Relaxed structures from a DFT study of these cases:
- Ru in place of one Rh atom in the top plane of the Rh(100) surface
- Ru in place of one Rh atom 1.8 Å below the Rh(100) surface
- Ru in place of one Rh atom 3.7 Å below the Rh(100) surface

They can include metastable forms, forms that only their symmetry keeps from distorting, and reference structures, such as a clean host or a free molecule. Many lattices were held, and may come from another functional. Learned potentials proposed many of the starting structures, and made any amorphous part.

A slab (47 Rh and 1 Ru atoms), relaxed in rev-vdW-DF2 with the first 16 atoms held:
48
Lattice="7.6136 0 0 0 7.6136 0 0 0 23" pbc="T T F"
Rh 1.903 0 5.5
Rh 5.71 0 5.5
Rh 0 1.903 5.5
Rh 3.807 1.903 5.5
Rh 1.903 3.807 5.5
Rh 5.71 3.807 5.5
Rh 0 5.71 5.5
Rh 3.807 5.71 5.5
Rh 0 0 7.403
Rh 3.807 0 7.403
Rh 1.903 1.903 7.403
Rh 5.71 1.903 7.403
Rh 0 3.807 7.403
Rh 3.807 3.807 7.403
Rh 1.903 5.71 7.403
Rh 5.71 5.71 7.403
Rh 1.903 -0.001 9.294
Rh 5.71 0.001 9.296
Rh -0.001 1.903 9.296
Rh 3.808 1.903 9.296
Rh 1.903 3.807 9.294
Rh 5.71 3.806 9.296
Rh 0 5.71 9.294
Rh 3.806 5.71 9.294
Rh 3.808 0.001 11.215
Rh 7.612 0.001 11.215
Rh 1.903 1.903 11.206
Rh 5.71 1.903 11.22
Rh 3.808 3.806 11.215
Rh 7.612 3.805 11.215
Rh 1.903 5.71 11.207
Rh 5.71 5.71 11.206
Rh 5.71 0 13.126
Rh 0 1.903 13.126
Rh 3.807 1.903 13.126
Rh 1.903 3.812 13.122
Rh 5.71 3.807 13.126
Rh 0.005 5.71 13.122
Rh 3.802 5.71 13.122
Rh 1.903 7.609 13.123
Ru 1.903 5.71 14.897
Rh 1.904 1.904 14.956
Rh 5.71 1.904 14.959
Rh 0.021 3.828 14.953
Rh 3.786 3.828 14.953
Rh 5.71 5.71 14.957
Rh 0.021 7.593 14.953
Rh 3.786 7.593 14.953

A slab (47 Rh and 1 Ru atoms), relaxed in rev-vdW-DF2 with the first 16 atoms held:
48
Lattice="7.6136 0 0 0 7.6136 0 0 0 23" pbc="T T F"
Rh 1.903 0 5.5
Rh 5.71 0 5.5
Rh 0 1.903 5.5
Rh 3.807 1.903 5.5
Rh 1.903 3.807 5.5
Rh 5.71 3.807 5.5
Rh 0 5.71 5.5
Rh 3.807 5.71 5.5
Rh 0 0 7.403
Rh 3.807 0 7.403
Rh 1.903 1.903 7.403
Rh 5.71 1.903 7.403
Rh 0 3.807 7.403
Rh 3.807 3.807 7.403
Rh 1.903 5.71 7.403
Rh 5.71 5.71 7.403
Rh 1.903 0 9.296
Rh 5.711 0.001 9.296
Rh 0 1.903 9.291
Rh 3.807 1.903 9.287
Rh 1.903 3.806 9.296
Rh 5.711 3.806 9.296
Rh 0 5.71 9.287
Rh 3.807 5.71 9.296
Rh 0 0.009 11.221
Rh 3.807 0.002 11.214
Rh 1.894 1.903 11.221
Rh 5.72 1.903 11.221
Rh 0 3.797 11.222
Rh 3.807 3.805 11.214
Rh 1.902 5.71 11.214
Rh 5.712 5.71 11.214
Rh 1.894 0.009 13.116
Rh 5.72 0.009 13.116
Ru 0 1.903 13.136
Rh 3.807 1.903 13.121
Rh 1.894 3.797 13.116
Rh 5.72 3.797 13.116
Rh 0 5.71 13.121
Rh 3.807 5.71 13.109
Rh 0 0.005 14.94
Rh 1.899 1.903 14.94
Rh 5.715 1.903 14.94
Rh 0 3.802 14.94
Rh 3.807 3.813 14.939
Rh 1.91 5.71 14.939
Rh 5.704 5.71 14.939
Rh 3.807 7.607 14.939

A slab (47 Rh and 1 Ru atoms), relaxed in rev-vdW-DF2 with the first 16 atoms held:
48
Lattice="7.6136 0 0 0 7.6136 0 0 0 23" pbc="T T F"
Rh 1.903 0 5.5
Rh 5.71 0 5.5
Rh 0 1.903 5.5
Rh 3.807 1.903 5.5
Rh 1.903 3.807 5.5
Rh 5.71 3.807 5.5
Rh 0 5.71 5.5
Rh 3.807 5.71 5.5
Rh 0 0 7.403
Rh 3.807 0 7.403
Rh 1.903 1.903 7.403
Rh 5.71 1.903 7.403
Rh 0 3.807 7.403
Rh 3.807 3.807 7.403
Rh 1.903 5.71 7.403
Rh 5.71 5.71 7.403
Rh 1.904 0 9.297
Rh 5.71 0 9.297
Rh 0 1.912 9.304
Rh 3.807 1.903 9.297
Rh 1.895 3.807 9.304
Rh 5.718 3.807 9.304
Rh 0 5.702 9.304
Rh 3.807 5.711 9.297
Rh 0 0 11.214
Rh 3.807 0 11.214
Rh 1.895 1.911 11.214
Rh 5.718 1.911 11.214
Ru 0 3.807 11.21
Rh 3.807 3.807 11.214
Rh 1.895 5.702 11.214
Rh 5.718 5.702 11.214
Rh 1.9 0 13.116
Rh 5.713 0 13.116
Rh 0 1.914 13.108
Rh 3.807 1.906 13.116
Rh 1.893 3.807 13.108
Rh 5.721 3.807 13.108
Rh 0 5.7 13.108
Rh 3.807 5.707 13.116
Rh 3.807 0 14.939
Rh 1.904 1.903 14.942
Rh 5.71 1.903 14.942
Rh 0 3.807 14.946
Rh 1.904 5.711 14.942
Rh 5.71 5.711 14.942
Rh 0 0 14.955
Rh 3.807 3.807 14.955
